Tetragonal Li2RaPbSe4 from first principles

This crystal was modelled from Li2RaGeSe4 (I-42m; itself a constructed crystal) by replacing Ge by Pb.

Method
We optimised the atoms and lattice with plane-wave r2SCAN in our DFT code, keeping the symmetry. For comparison we relaxed it with the hybrid HSE06 (VASP) and PBEsol (our DFT code).

Computing times, on virtual CPUs of a shared AMD EPYC server
Method | k-points | One run
r2SCAN (our DFT code) | 5×5×5 | 69 s on 1 CPU
PBEsol (our DFT code) | 5×5×5 | 53 s on 1 CPU
r2SCAN+SOC (our DFT code) | 5×5×5 | 1.7 min on 2 CPUs
MS0 (VASP) | 5×5×5 | not given
HISS (our DFT code) | 3×3×3 | 74 s on 2 CPUs
HSE06 (VASP) | 3×3×3 | not given
One run is the wall time to compute the 8-atom cell from scratch, at fixed geometry with those k-points, plus any analysis of its bands, orbitals and charges, which differs between methods. Semilocal runs correct the energies, forces and stresses of HISS (our DFT code) and HSE06 (VASP) for a coarse k-mesh, and a single run's time leaves them out.

Spin-orbit coupling is left out of the properties listed below, though the crystal holds Pb and Ra. The HSE06 k-mesh is coarse, which can put its gap about 0.05 eV off.

Structure
The crystal is tetragonal (I-42m). Its primitive cell in fractional coordinates:
a, b, c = 6.767, 6.767, 6.767 Å; α, β, γ = 115.24°, 115.24°, 98.46°
Li 0.75 0.25 0.5
Li 0.25 0.75 0.5
Pb 0.5 0.5 0
Se 0.5303 0.5303 0.4137
Se 0.4697 0.8834 0
Se 0.1166 0.1166 0.5863
Se 0.8834 0.4697 0
Ra 0 0 0

Ra has 8 Se at 3.39 to 3.56 Å; Li has 4 Se at 2.68 Å; Pb has 4 Se at 2.63 Å.

Properties
Band gap (eV): r2SCAN gives 1.08, HSE06 gives 1.72, PBEsol gives 0.64
Formation energy (eV/atom): r2SCAN gives −1.226, HSE06 gives −1.166, PBEsol gives −1.020
Volume per atom (Å³): r2SCAN gives 29.02, HSE06 gives 28.75, PBEsol gives 27.82
Bulk modulus (GPa): PBEsol gives 33
Harmonic-mean electron mass (m_e): r2SCAN gives 0.444, HSE06 gives 0.427, PBEsol gives 0.376
Harmonic-mean hole mass (m_e): r2SCAN gives 0.84, HSE06 gives 0.79, PBEsol gives 0.72

In r2SCAN the gap is direct; the valence edge is mainly Se p; the conduction edge is mainly Se p and Pb s.

Stability
At 0 K, r2SCAN finds no imaginary vibration at the zone centre.